Relaxed point defects in Al2GeO5 (P-1)

Each is one defect in a periodic cell, named by the atoms that it adds and removes. Nearby atoms may have rearranged, and its site needn't be the most stable one. Unless it was free, the lattice is the bulk crystal's, which may come from another functional.

Ge in place of one O atom (Al24Ge13O59, charge +4), loosely relaxed in r2SCAN:
96
Lattice="5.6185 -2.2644 -7.7053 7.0455 7.1237 -0.0016 4.2593 -4.8623 7.7021" pbc="T T T"
O 6.403 -2.562 -6.464
O 7.794 1.771 -5.81
O 10.602 1.861 -5.627
Al 9.24 0.613 -5.388
Al 6.323 0.725 -5.383
O 7.646 -0.673 -5.071
Ge 10.516 3.563 -5.098
O 5.024 -0.588 -4.838
Al 6.243 -2.093 -4.707
O 7.685 -3.205 -4.109
O 11.961 3.918 -4.129
O 9.114 3.962 -4.099
O 9.176 0.83 -3.545
O 12.028 1.063 -3.461
O 6.409 0.963 -3.435
Al 4.895 -0.078 -3.025
Ge 7.763 -0.15 -3.01
Al 10.71 -0.117 -3.016
O 11.805 -1.638 -2.83
O 6.415 -1.541 -2.822
O 3.724 -1.489 -2.465
O 9.099 -1.482 -2.465
Ge 13.471 1.37 -2.51
Al 9.258 4.632 -2.412
Al 10.588 -2.972 -2.283
Al 4.919 -2.928 -2.235
Al 7.76 -2.929 -2.247
O 6.341 -4.047 -1.983
O 10.493 3.139 -1.908
O 9.162 -4.037 -1.835
Ge 7.765 2.337 -1.293
O 10.507 0.32 -1.23
O 4.849 0.371 -1.231
O 7.859 0.454 -1.152
O 2.264 0.448 -1.031
O 13.523 0.431 -1.021
Al 14.838 -0.936 -0.663
O 13.418 -2.168 -0.559
Al 9.279 -1.008 -0.605
Al 3.605 -0.919 -0.642
Ge 4.847 2.003 -0.568
Ge 10.611 1.966 -0.571
O 9.169 4.984 -0.601
O 4.954 -2.196 -0.481
O 10.592 -2.234 -0.5
O 7.775 -2.148 -0.529
O 6.349 4.904 -0.497
Ge 9.18 -5.166 -0.429
O 6.484 2.167 0.184
O 9.028 2.176 0.301
O 10.623 -4.894 0.545
Ge 6.373 -2.015 0.535
Ge 12.032 -1.977 0.507
O 11.966 2.228 0.479
Ge 7.784 5.228 0.475
O 7.755 -4.927 0.577
O 3.557 2.196 0.602
Al 2.107 0.986 0.718
Al 13.356 0.972 0.716
Al 7.703 0.793 0.818
O 3.379 -0.4 1.09
O 9.057 -0.412 1.09
O 14.686 -0.399 1.084
O 12.05 -0.35 1.227
O 6.387 -0.37 1.257
O 7.811 4.055 1.825
O 6.367 -3.1 1.924
O 10.537 4.066 2.007
O 9.146 -3.034 2.073
Al 7.75 -4.358 2.338
Al 9.167 2.809 2.336
Al 11.975 2.935 2.309
O 7.661 1.628 2.423
Al 6.419 3.021 2.396
O 13.25 1.558 2.482
Ge 3.442 -1.371 2.583
Ge 9.112 -1.356 2.624
O 5.134 1.718 2.792
O 10.642 1.681 2.827
Al 6.228 0.184 3.024
Al 11.919 0.192 2.983
O 4.866 -0.968 3.538
O 10.567 -0.987 3.544
O 7.718 -0.846 3.564
O 7.763 -3.891 4.141
O 9.204 3.26 4.147
O 4.946 -3.857 4.217
Al 10.603 2.15 4.701
O 11.893 0.577 4.876
Ge 6.383 -3.488 5.157
O 9.261 0.796 5.234
Al 10.483 -0.52 5.355
Al 7.731 -0.442 5.376
O 6.403 -1.789 5.673
O 9.156 -1.716 5.778
O 10.529 2.622 6.501

Ge in place of one O atom (Al24Ge13O59, charge -2), loosely relaxed in r2SCAN:
96
Lattice="5.6185 -2.2644 -7.7053 7.0455 7.1237 -0.0016 4.2593 -4.8623 7.7021" pbc="T T T"
O 7.744 1.744 -5.815
O 10.497 1.801 -5.618
Al 6.315 0.615 -5.452
Al 9.119 0.461 -5.363
O 7.592 -0.75 -5.313
Ge 10.528 3.533 -5.183
O 4.99 -0.649 -4.939
Al 6.322 -2.131 -4.799
O 10.619 -0.627 -4.829
O 12.004 3.872 -4.289
O 7.776 -3.179 -4.191
O 9.16 4.051 -4.19
O 9.068 0.776 -3.552
O 6.328 0.919 -3.591
O 11.939 0.976 -3.483
Al 4.98 -0.174 -3.092
Al 10.55 -0.2 -2.982
O 6.318 -1.659 -2.917
O 11.871 -1.671 -2.825
Ge 13.386 1.375 -2.585
O 9.307 -1.61 -2.452
O 3.769 -1.461 -2.533
Al 7.812 -2.768 -2.383
Ge 7.693 1.158 -2.449
Al 9.323 4.57 -2.424
Al 5.057 -2.873 -2.337
Al 10.596 -2.944 -2.296
O 6.449 -4.052 -2.098
O 10.765 3.178 -2.066
O 9.177 -4.052 -1.947
O 4.909 0.436 -1.304
Ge 8.038 3.019 -1.278
O 10.432 0.345 -1.231
O 13.474 0.438 -1.08
O 2.312 0.483 -1.111
O 7.784 0.082 -0.941
Al 3.706 -0.862 -0.712
Al 14.815 -0.875 -0.693
Ge 10.268 2.093 -0.666
O 13.396 -2.134 -0.556
Al 9.228 -1.03 -0.649
O 9.355 5.151 -0.616
Ge 9.103 -5.108 -0.526
O 7.851 -2.37 -0.544
O 10.601 -2.261 -0.47
O 5.051 -2.134 -0.542
Ge 4.916 2.04 -0.516
O 6.257 5.069 -0.436
O 10.552 -4.942 0.446
O 11.822 2.235 0.372
Ge 7.844 4.911 0.392
O 7.693 -4.942 0.514
Ge 6.466 -1.999 0.477
Ge 12.019 -1.98 0.524
O 3.495 2.211 0.532
Al 2.068 0.915 0.633
Al 13.205 1.013 0.618
O 6.255 2.096 0.613
Al 7.708 0.839 0.767
O 9.214 1.879 0.825
O 14.598 -0.363 1.04
O 3.526 -0.334 1.034
O 9.008 -0.583 1.11
O 0.892 -0.492 1.165
O 11.999 -0.346 1.23
O 6.424 -0.421 1.292
O 6.359 -3.123 1.85
O 9.146 -3.106 2.044
O 7.764 3.972 1.977
O 10.506 4.086 1.995
Al 11.918 2.937 2.169
Al 7.73 -4.399 2.285
Al 6.314 2.895 2.337
O 13.206 1.59 2.389
Al 9.119 2.707 2.39
Ge 3.525 -1.336 2.501
Ge 9.154 -1.426 2.641
O 7.568 1.494 2.561
O 10.681 1.7 2.883
Al 6.296 0.174 3.039
Al 11.93 0.238 3.001
O 4.947 -1.017 3.499
O 7.755 -0.954 3.601
O 10.598 -0.976 3.554
O 7.78 -3.936 4.079
O 4.961 -3.781 4.161
O 9.178 3.208 4.157
Al 10.66 2.164 4.687
O 11.923 0.744 4.826
Ge 6.416 -3.465 5.088
O 9.279 0.778 5.225
Al 7.777 -0.451 5.386
Al 10.598 -0.507 5.432
O 6.412 -1.785 5.665
O 9.151 -1.681 5.821
O 10.486 2.671 6.447

Ge in place of one O atom (Al24Ge13O59, charge -4), loosely relaxed in r2SCAN:
96
Lattice="5.6185 -2.2644 -7.7053 7.0455 7.1237 -0.0016 4.2593 -4.8623 7.7021" pbc="T T T"
O 6.483 -2.546 -6.574
O 7.793 1.761 -5.86
O 10.549 1.788 -5.574
Al 6.347 0.64 -5.497
O 7.647 -0.692 -5.354
Al 9.204 0.428 -5.439
Ge 10.52 3.529 -5.218
O 5.01 -0.631 -4.985
Al 6.316 -2.081 -4.836
O 11.971 3.921 -4.309
O 7.767 -3.127 -4.214
O 9.142 4.025 -4.209
O 6.329 0.909 -3.656
O 9.094 0.7 -3.621
O 11.789 0.911 -3.278
Al 4.999 -0.173 -3.102
O 6.294 -1.648 -2.938
Al 10.497 -0.261 -2.924
O 11.825 -1.72 -2.8
Ge 13.43 1.41 -2.835
O 3.755 -1.457 -2.591
Ge 7.734 1.136 -2.564
Al 4.992 -2.889 -2.381
Al 7.761 -2.781 -2.392
O 9.262 -1.629 -2.433
Al 9.263 4.561 -2.413
Al 10.553 -2.967 -2.286
O 6.396 -4.046 -2.167
O 10.631 3.21 -2.045
O 9.139 -4.057 -1.944
O 4.924 0.432 -1.331
Ge 7.829 2.906 -1.303
O 10.333 0.34 -1.169
O 13.552 0.513 -1.179
O 2.336 0.513 -1.134
O 7.747 0.106 -0.921
Al 14.815 -0.853 -0.766
Al 3.673 -0.846 -0.763
O 9.302 5.193 -0.724
O 7.803 -2.365 -0.554
O 5.01 -2.147 -0.573
O 13.373 -2.097 -0.595
Al 9.159 -1.026 -0.63
Ge 5.246 2.091 -0.581
Ge 10.164 2.103 -0.622
O 6.251 5.085 -0.565
Ge 9.136 -5.14 -0.539
O 10.558 -2.246 -0.465
O 11.782 2.235 0.347
O 10.598 -4.854 0.398
O 7.72 -4.944 0.486
Ge 6.415 -1.985 0.454
Ge 12.004 -1.962 0.487
Al 13.203 1.033 0.517
O 3.678 2.192 0.475
Ge 7.839 5 0.494
Al 2.142 0.988 0.599
Al 7.711 0.868 0.846
O 9.172 1.972 0.929
O 6.325 2.118 0.874
O 3.513 -0.367 1.009
O 14.587 -0.383 0.997
O 8.982 -0.56 1.127
O 11.996 -0.328 1.184
O 6.395 -0.43 1.296
O 6.36 -3.136 1.811
O 9.155 -3.093 2.002
O 10.524 4.067 2.02
Al 7.749 -4.41 2.248
Al 11.935 2.918 2.152
O 13.234 1.577 2.329
Ge 3.496 -1.35 2.482
Ge 9.113 -1.433 2.646
Al 9.154 2.696 2.557
Al 6.341 2.864 2.554
O 7.618 1.378 2.703
O 5.004 1.566 2.93
O 10.744 1.679 2.889
O 7.786 3.88 2.856
Al 11.939 0.22 2.958
Al 6.259 0.14 3.053
O 4.91 -1.052 3.506
O 10.579 -0.975 3.511
O 7.684 -1.042 3.595
O 7.823 -3.927 4.038
O 5.062 -3.817 4.147
O 9.439 3.201 4.313
Al 10.802 2.141 4.731
O 11.941 0.687 4.792
Ge 6.494 -3.431 5.076
O 9.243 0.781 5.155
Al 7.744 -0.45 5.374
Al 10.525 -0.509 5.409
O 6.374 -1.781 5.688
O 9.067 -1.67 5.719
O 10.617 2.626 6.496

Ge in place of one O atom (Al24Ge13O59, charge +3, atomic moments summing to 0.6 μB), loosely relaxed in r2SCAN:
96
Lattice="5.6185 -2.2644 -7.7053 7.0455 7.1237 -0.0016 4.2593 -4.8623 7.7021" pbc="T T T"
O 6.415 -2.586 -6.466
O 7.781 1.774 -5.806
O 10.571 1.869 -5.623
Al 9.24 0.609 -5.409
Al 6.317 0.739 -5.406
Ge 10.517 3.566 -5.105
O 7.632 -0.686 -5.032
O 5.058 -0.546 -4.796
Al 6.234 -2.123 -4.721
O 7.704 -3.201 -4.096
O 11.952 3.931 -4.132
O 9.118 3.959 -4.097
O 9.128 0.815 -3.546
O 12.026 1.081 -3.506
O 6.503 0.976 -3.394
Ge 7.783 -0.316 -3.058
Al 4.879 -0.051 -2.988
Al 10.745 -0.083 -3.015
O 6.395 -1.572 -2.822
O 11.818 -1.62 -2.823
O 3.73 -1.474 -2.454
O 9.113 -1.525 -2.475
Ge 13.46 1.348 -2.537
Al 9.276 4.589 -2.375
Al 10.588 -2.945 -2.292
Al 7.773 -2.99 -2.223
Al 4.95 -2.911 -2.221
Ge 7.778 2.203 -2.132
O 6.352 -4.068 -1.99
O 10.56 3.174 -1.89
O 9.186 -4.057 -1.83
O 4.856 0.404 -1.214
O 7.824 0.441 -1.201
O 10.484 0.356 -1.244
O 2.262 0.442 -1.034
O 13.53 0.432 -1.028
Al 14.843 -0.943 -0.654
Al 9.251 -0.956 -0.616
Al 3.617 -0.912 -0.634
O 9.191 4.98 -0.58
O 4.977 -2.171 -0.476
O 7.781 -2.16 -0.54
O 10.572 -2.203 -0.499
O 13.401 -2.152 -0.542
Ge 4.887 2.037 -0.506
Ge 10.524 2.01 -0.535
O 6.337 4.908 -0.456
Ge 9.184 -5.183 -0.426
O 6.354 2.251 0.442
Ge 6.393 -1.971 0.544
Ge 12.011 -1.959 0.509
O 9.106 2.181 0.508
O 11.952 2.226 0.473
Ge 7.797 5.171 0.488
O 7.767 -4.922 0.584
O 10.621 -4.914 0.562
O 3.514 2.188 0.607
Al 2.109 0.962 0.706
Al 7.683 0.952 0.694
Al 13.333 0.988 0.703
O 3.385 -0.401 1.1
O 9.013 -0.385 1.068
O 14.685 -0.381 1.087
O 6.408 -0.327 1.228
O 12.051 -0.345 1.248
O 6.372 -3.088 1.915
O 7.818 4.068 1.881
O 10.552 4.066 2.036
O 9.15 -3.014 2.089
Al 7.745 -4.333 2.343
Al 9.172 2.76 2.324
Al 11.977 2.929 2.298
Al 6.394 2.977 2.272
O 7.637 1.592 2.456
O 13.266 1.567 2.48
Ge 3.467 -1.376 2.591
Ge 9.097 -1.307 2.597
O 5.084 1.724 2.837
O 10.674 1.661 2.864
Al 6.276 0.227 3
Al 11.914 0.194 3.011
O 10.556 -0.996 3.537
O 4.893 -0.949 3.532
O 7.709 -0.857 3.571
O 7.768 -3.868 4.148
O 4.957 -3.871 4.228
O 9.216 3.226 4.154
Al 10.618 2.108 4.716
O 11.9 0.541 4.906
Ge 6.383 -3.472 5.167
O 9.279 0.764 5.257
Al 10.483 -0.605 5.427
Al 7.728 -0.444 5.387
O 6.375 -1.777 5.686
O 9.057 -1.719 5.81
O 10.538 2.61 6.511

Ge in place of one O atom (Al24Ge13O59, charge +1, atomic moments summing to 0.6 μB), loosely relaxed in r2SCAN:
96
Lattice="5.6185 -2.2644 -7.7053 7.0455 7.1237 -0.0016 4.2593 -4.8623 7.7021" pbc="T T T"
O 6.429 -2.52 -6.533
O 10.555 1.814 -5.652
O 7.867 1.871 -5.667
Al 9.208 0.52 -5.334
O 7.634 -0.655 -5.225
Al 6.379 0.785 -5.17
Ge 10.5 3.514 -5.14
O 5.054 -0.556 -4.869
Al 6.253 -2.033 -4.74
O 7.689 -3.119 -4.231
O 11.956 3.892 -4.24
O 9.123 3.954 -4.135
O 9.198 0.912 -3.518
O 11.966 0.992 -3.51
O 6.352 1.012 -3.38
Al 4.954 -0.209 -2.976
Al 10.636 -0.202 -2.989
O 6.222 -1.659 -2.86
O 11.855 -1.694 -2.843
Ge 13.404 1.332 -2.58
Al 10.517 -2.967 -2.477
O 3.653 -1.585 -2.46
O 9.312 -1.557 -2.45
Ge 7.838 1.365 -2.503
Al 7.701 -2.72 -2.404
Al 4.924 -2.96 -2.309
Al 9.148 4.363 -2.319
O 8.994 -4.007 -2.196
O 6.353 -4.082 -2.084
O 7.774 3.065 -2.017
O 10.528 3.069 -1.897
O 4.886 0.316 -1.208
O 10.521 0.286 -1.192
O 13.459 0.395 -1.064
O 2.317 0.388 -1.021
O 7.909 0.386 -1.036
Ge 8.886 -5.103 -0.732
Al 3.611 -1.02 -0.686
Al 9.192 -0.994 -0.688
Al 14.818 -0.974 -0.701
O 7.786 -2.223 -0.579
O 4.97 -2.257 -0.485
O 13.394 -2.205 -0.549
Ge 10.542 1.949 -0.507
Ge 4.962 1.954 -0.514
O 6.336 4.929 -0.461
O 9.182 4.939 -0.547
O 10.628 -2.41 -0.403
Ge 10.793 -4.349 0.115
O 7.626 -4.944 0.522
Ge 6.397 -2.002 0.506
O 6.394 2.223 0.457
O 11.959 2.223 0.48
Ge 7.783 5.187 0.498
Ge 12.091 -1.933 0.588
O 3.638 2.142 0.628
O 9.153 2.161 0.553
Al 7.733 0.95 0.69
Al 13.308 0.97 0.684
Al 2.298 0.869 0.775
O 9.057 -0.446 1.047
O 14.612 -0.434 1.043
O 3.469 -0.487 1.06
O 6.455 -0.361 1.208
O 12.007 -0.309 1.237
O 6.385 -3.101 1.908
O 7.798 4.056 1.881
O 10.547 4.03 2.049
O 9.157 -3.029 2.13
Al 7.771 -4.368 2.313
Al 9.166 2.745 2.316
Al 6.367 2.942 2.277
Al 11.991 2.913 2.297
O 7.64 1.558 2.457
O 13.265 1.55 2.473
Ge 3.468 -1.413 2.575
Ge 9.123 -1.317 2.591
O 10.675 1.643 2.84
O 5.064 1.666 2.851
Al 6.315 0.204 2.973
Al 11.947 0.202 3.036
O 4.945 -1.002 3.422
O 10.58 -1 3.518
O 7.721 -0.91 3.563
O 9.164 3.155 4.124
O 7.785 -3.977 4.159
O 4.943 -3.889 4.223
Al 10.593 2.043 4.675
O 11.885 0.599 4.885
Ge 6.395 -3.577 5.16
O 9.273 0.664 5.236
Al 10.584 -0.673 5.429
Al 7.754 -0.502 5.369
O 6.329 -1.834 5.634
O 9.138 -1.775 5.821
O 10.395 2.59 6.412

Ge in place of one O atom (Al24Ge13O59, charge -1, atomic moments summing to 0.6 μB), loosely relaxed in r2SCAN:
96
Lattice="5.6185 -2.2644 -7.7053 7.0455 7.1237 -0.0016 4.2593 -4.8623 7.7021" pbc="T T T"
O 6.469 -2.652 -6.519
O 7.756 1.746 -5.819
O 10.514 1.806 -5.637
Al 6.315 0.626 -5.458
Al 9.138 0.465 -5.385
O 7.6 -0.731 -5.305
Ge 10.522 3.528 -5.163
O 4.988 -0.645 -4.928
Al 6.313 -2.092 -4.76
O 11.997 3.877 -4.27
O 7.756 -3.18 -4.189
O 9.146 4.025 -4.158
O 9.117 0.758 -3.59
O 6.324 0.907 -3.598
O 11.955 0.989 -3.508
Al 4.97 -0.17 -3.082
Al 10.582 -0.212 -3.003
O 6.301 -1.657 -2.893
O 11.872 -1.667 -2.835
Ge 13.389 1.369 -2.577
O 9.303 -1.613 -2.462
O 3.748 -1.453 -2.506
Ge 7.731 1.101 -2.523
Al 7.801 -2.776 -2.373
Al 9.317 4.61 -2.415
Al 5.038 -2.88 -2.319
Al 10.588 -2.948 -2.297
O 6.426 -4.057 -2.085
O 10.702 3.204 -2.037
O 9.165 -4.059 -1.945
O 4.907 0.42 -1.292
Ge 8.019 2.933 -1.323
O 10.445 0.342 -1.248
O 13.482 0.428 -1.076
O 2.306 0.477 -1.096
O 7.792 0.102 -0.961
Al 9.23 -1.032 -0.661
Al 3.692 -0.865 -0.687
Al 14.819 -0.891 -0.68
Ge 10.291 2.07 -0.654
O 13.404 -2.142 -0.557
O 9.3 5.129 -0.579
Ge 9.104 -5.113 -0.522
O 7.838 -2.354 -0.542
O 10.602 -2.257 -0.478
O 5.024 -2.145 -0.523
Ge 4.917 2.028 -0.531
O 6.291 5.035 -0.417
O 10.557 -4.917 0.441
O 11.828 2.225 0.379
Ge 7.832 5.096 0.448
O 7.696 -4.949 0.521
Ge 6.452 -2.007 0.484
Ge 12.02 -1.981 0.518
O 6.324 2.143 0.519
O 3.515 2.211 0.529
Al 2.077 0.961 0.64
Al 13.218 1.004 0.627
Al 7.727 0.82 0.765
O 9.203 1.91 0.801
O 3.489 -0.345 1.048
O 9.02 -0.568 1.102
O 14.605 -0.377 1.053
O 12.006 -0.352 1.233
O 6.422 -0.412 1.276
O 6.358 -3.126 1.86
O 7.783 3.988 1.87
O 9.143 -3.1 2.042
O 10.514 4.081 2.01
Al 11.927 2.928 2.188
Al 7.733 -4.398 2.291
Al 6.33 2.908 2.303
O 13.211 1.577 2.402
Al 9.139 2.716 2.38
Ge 3.521 -1.34 2.522
O 7.577 1.516 2.534
Ge 9.15 -1.424 2.634
O 5.032 1.637 2.83
O 10.681 1.683 2.89
Al 6.299 0.177 3.026
Al 11.923 0.22 3
O 4.949 -1.017 3.499
O 10.594 -0.989 3.557
O 7.756 -0.936 3.59
O 7.779 -3.932 4.089
O 4.96 -3.812 4.177
O 9.174 3.205 4.15
Al 10.649 2.148 4.697
O 11.927 0.688 4.853
Ge 6.413 -3.468 5.097
O 9.29 0.769 5.241
Al 7.765 -0.453 5.383
Al 10.569 -0.542 5.434
O 6.406 -1.786 5.663
O 9.134 -1.692 5.813
O 10.494 2.654 6.462

Ge in place of one O atom (Al24Ge13O59, charge -3, atomic moments summing to 0.7 μB), loosely relaxed in r2SCAN:
96
Lattice="5.6185 -2.2644 -7.7053 7.0455 7.1237 -0.0016 4.2593 -4.8623 7.7021" pbc="T T T"
O 6.47 -2.606 -6.555
O 7.766 1.765 -5.83
O 10.52 1.789 -5.595
Al 6.326 0.638 -5.482
Al 9.141 0.454 -5.369
O 7.61 -0.705 -5.323
Ge 10.528 3.532 -5.217
O 5.001 -0.628 -4.967
Al 6.316 -2.092 -4.819
O 11.977 3.922 -4.306
O 7.776 -3.136 -4.211
O 9.153 4.029 -4.204
O 9.072 0.726 -3.565
O 6.324 0.929 -3.624
O 11.801 0.915 -3.33
Al 4.996 -0.163 -3.11
O 6.313 -1.639 -2.93
Al 10.51 -0.251 -2.933
O 11.837 -1.709 -2.819
Ge 13.415 1.405 -2.819
O 3.783 -1.435 -2.585
Ge 7.701 1.133 -2.488
Al 5.034 -2.875 -2.376
Al 7.785 -2.783 -2.393
O 9.28 -1.626 -2.437
Al 9.327 4.61 -2.441
Al 10.57 -2.965 -2.288
O 6.422 -4.049 -2.169
O 10.701 3.217 -2.063
O 9.156 -4.062 -1.951
O 4.936 0.442 -1.305
Ge 8.019 2.974 -1.292
O 10.367 0.33 -1.176
O 13.541 0.501 -1.177
O 2.357 0.535 -1.12
O 7.754 0.097 -0.915
Al 14.815 -0.857 -0.754
Al 3.689 -0.85 -0.746
Ge 10.23 2.098 -0.65
O 9.314 5.228 -0.742
O 7.821 -2.366 -0.552
O 5.028 -2.137 -0.568
O 13.38 -2.117 -0.585
Al 9.187 -1.036 -0.628
Ge 9.12 -5.139 -0.544
O 10.574 -2.26 -0.466
Ge 4.966 2.043 -0.497
O 6.255 5.084 -0.529
O 10.573 -4.881 0.414
O 11.802 2.232 0.351
O 7.711 -4.943 0.49
Ge 6.433 -1.996 0.462
Ge 12.01 -1.973 0.499
Al 13.212 1.022 0.53
O 3.536 2.214 0.537
Ge 7.858 4.964 0.467
Al 2.072 0.951 0.623
O 6.311 2.152 0.643
Al 7.711 0.844 0.818
O 9.164 1.958 0.881
O 3.508 -0.351 1.015
O 14.585 -0.377 1
O 8.995 -0.564 1.129
O 11.996 -0.339 1.193
O 6.394 -0.425 1.287
O 6.359 -3.134 1.826
O 9.149 -3.093 2.013
O 10.524 4.069 2.005
Al 11.933 2.914 2.157
Al 7.741 -4.409 2.256
O 13.229 1.575 2.343
Ge 3.503 -1.35 2.483
Al 9.144 2.716 2.5
Al 6.325 2.878 2.48
O 7.554 1.411 2.612
Ge 9.14 -1.433 2.651
O 7.769 3.905 2.732
O 4.991 1.598 2.878
O 10.724 1.669 2.875
Al 6.261 0.141 3.045
Al 11.936 0.214 2.964
O 4.92 -1.046 3.5
O 10.596 -0.998 3.55
O 7.724 -1.012 3.606
O 7.813 -3.917 4.052
O 5.031 -3.822 4.145
O 9.382 3.168 4.273
Al 10.765 2.126 4.715
O 11.944 0.687 4.799
Ge 6.462 -3.442 5.072
O 9.261 0.744 5.175
Al 7.765 -0.453 5.378
Al 10.574 -0.521 5.457
O 6.398 -1.781 5.675
O 9.132 -1.705 5.816
O 10.597 2.628 6.479

Ge in place of one Al atom (Al23Ge13O60, charge +1), loosely relaxed in r2SCAN:
96
Lattice="5.6185 -2.2644 -7.7053 7.0455 7.1237 -0.0016 4.2593 -4.8623 7.7021" pbc="T T T"
O 6.41 -2.611 -6.473
O 7.769 1.772 -5.812
O 10.533 1.807 -5.665
Al 9.2 0.494 -5.378
Ge 6.322 0.672 -5.417
O 7.606 -0.695 -5.238
Ge 10.508 3.51 -5.149
O 5.024 -0.597 -4.88
Al 6.286 -2.131 -4.69
O 9.127 3.946 -4.152
O 11.951 3.863 -4.209
O 7.738 -3.174 -4.15
O 9.169 0.907 -3.568
O 6.341 0.998 -3.506
O 11.985 0.995 -3.499
Al 4.956 -0.208 -2.982
Al 10.623 -0.194 -3.002
O 6.233 -1.663 -2.854
O 11.881 -1.667 -2.839
Ge 13.432 1.349 -2.566
Ge 7.808 1.359 -2.557
O 3.654 -1.561 -2.464
O 9.294 -1.563 -2.465
Al 4.934 -2.941 -2.283
Al 10.579 -2.935 -2.303
Al 7.755 -2.757 -2.333
Al 9.158 4.37 -2.336
O 6.375 -4.068 -2.052
O 7.773 3.055 -2.049
O 9.138 -4.026 -1.898
O 10.535 3.098 -1.898
O 10.491 0.347 -1.23
O 4.856 0.353 -1.227
O 2.248 0.416 -1.057
O 7.874 0.414 -1.062
O 13.536 0.416 -1.055
Al 3.573 -0.972 -0.683
Al 9.206 -0.964 -0.697
Al 14.86 -0.964 -0.689
O 7.772 -2.182 -0.56
O 13.419 -2.186 -0.557
O 9.179 4.946 -0.561
Ge 9.118 -5.143 -0.523
O 4.946 -2.219 -0.473
O 10.575 -2.23 -0.463
Ge 4.897 1.986 -0.509
Ge 10.538 1.98 -0.51
O 6.35 4.908 -0.467
O 10.576 -4.9 0.47
Ge 6.382 -1.974 0.505
Ge 12.021 -1.948 0.476
O 6.333 2.225 0.47
O 11.979 2.218 0.465
Ge 7.791 5.14 0.507
O 7.752 -4.939 0.566
O 3.505 2.178 0.565
O 9.146 2.181 0.553
Al 2.086 0.941 0.674
Al 7.704 0.973 0.68
Al 13.349 0.967 0.678
O 9.038 -0.411 1.041
O 14.676 -0.411 1.049
O 3.396 -0.414 1.056
O 6.428 -0.347 1.226
O 12.065 -0.345 1.229
O 6.379 -3.096 1.893
O 7.793 4.031 1.899
O 9.146 -3.044 2.038
O 10.549 4.065 2.037
Al 7.715 -4.362 2.334
Al 9.17 2.753 2.332
Al 6.358 2.935 2.292
Al 11.976 2.929 2.281
O 7.633 1.559 2.459
O 13.271 1.561 2.455
Ge 3.502 -1.362 2.56
Ge 9.139 -1.304 2.561
O 5.049 1.665 2.84
O 10.684 1.657 2.837
Al 6.309 0.193 3.001
Al 11.954 0.197 3.009
O 4.943 -0.996 3.494
O 10.591 -1.009 3.492
O 7.748 -0.918 3.553
O 7.796 -3.958 4.141
O 9.2 3.176 4.147
O 4.964 -3.868 4.2
Al 10.638 2.072 4.694
O 11.902 0.598 4.862
Ge 6.407 -3.509 5.137
O 9.316 0.7 5.243
Al 10.6 -0.664 5.421
Al 7.777 -0.494 5.369
O 6.394 -1.809 5.659
O 9.157 -1.763 5.805
O 10.531 2.615 6.478

Ge in place of one Al atom (Al23Ge13O60, charge -1), relaxed in r2SCAN:
96
Lattice="5.6185 -2.2644 -7.7053 7.0455 7.1237 -0.0016 4.2593 -4.8623 7.7021" pbc="T T T"
O 6.4 -2.579 -6.465
O 7.744 1.754 -5.83
O 10.544 1.792 -5.669
Al 9.143 0.511 -5.373
Al 6.316 0.657 -5.442
O 7.616 -0.691 -5.254
Ge 10.506 3.506 -5.18
O 5.021 -0.609 -4.874
Al 6.29 -2.064 -4.699
O 8.984 3.812 -4.401
O 7.741 -3.178 -4.181
O 11.936 3.887 -4.215
O 9.158 0.907 -3.544
O 6.331 0.964 -3.549
O 11.991 0.964 -3.51
Al 5.001 -0.174 -2.997
Al 10.607 -0.193 -3.002
O 6.315 -1.664 -2.857
O 11.869 -1.669 -2.84
Ge 7.742 1.286 -2.556
Ge 13.417 1.368 -2.57
O 9.298 -1.577 -2.471
Al 7.786 -2.761 -2.36
O 3.843 -1.472 -2.413
Al 4.998 -2.914 -2.264
Al 10.58 -2.943 -2.3
Ge 9.156 4.29 -2.315
O 6.442 -4.055 -2.07
O 7.506 2.911 -1.964
O 9.151 -4.037 -1.914
O 10.825 2.921 -1.885
O 10.495 0.294 -1.215
O 4.911 0.407 -1.216
O 13.513 0.438 -1.06
O 2.267 0.408 -1.049
O 7.887 0.354 -1.048
Al 9.216 -0.994 -0.686
Al 14.845 -0.956 -0.708
Al 3.642 -0.937 -0.655
O 7.804 -2.221 -0.553
Ge 9.128 -5.146 -0.521
O 10.58 -2.248 -0.473
O 13.399 -2.165 -0.549
Ge 10.607 1.915 -0.476
Ge 4.912 2.029 -0.503
O 6.372 4.939 -0.482
O 4.998 -2.214 -0.436
O 9.316 4.98 -0.282
O 10.572 -4.914 0.45
Ge 6.431 -2 0.53
Ge 12.009 -1.965 0.512
O 3.507 2.219 0.549
O 6.338 2.218 0.5
O 9.166 2.167 0.526
O 12.02 2.225 0.517
Ge 7.796 5.168 0.537
O 7.75 -4.944 0.56
Al 2.088 0.976 0.686
Al 7.716 0.959 0.675
Al 13.365 0.96 0.694
O 9.031 -0.434 1.048
O 14.691 -0.402 1.016
O 3.478 -0.321 1.076
O 6.446 -0.362 1.234
O 12.002 -0.305 1.159
O 6.408 -3.11 1.922
O 7.771 4.023 1.907
O 9.131 -3.075 2.028
O 10.574 4.08 2.057
Al 7.769 -4.395 2.348
Al 9.169 2.78 2.298
Al 6.348 2.919 2.294
Al 11.998 2.931 2.301
O 7.64 1.553 2.45
Ge 3.512 -1.333 2.532
O 13.283 1.54 2.481
Ge 9.092 -1.375 2.551
O 5.037 1.661 2.847
O 10.656 1.692 2.788
Al 6.306 0.194 3.001
Al 11.893 0.185 2.966
O 4.947 -0.996 3.493
O 10.53 -1.01 3.467
O 7.722 -0.923 3.555
O 9.176 3.188 4.125
O 4.962 -3.868 4.204
O 7.8 -3.939 4.15
Al 10.587 2.091 4.66
O 11.722 0.641 4.777
Ge 6.409 -3.523 5.144
O 9.24 0.714 5.24
Al 10.539 -0.66 5.377
Al 7.743 -0.482 5.376
O 6.38 -1.817 5.658
O 9.091 -1.728 5.81
O 10.496 2.625 6.445
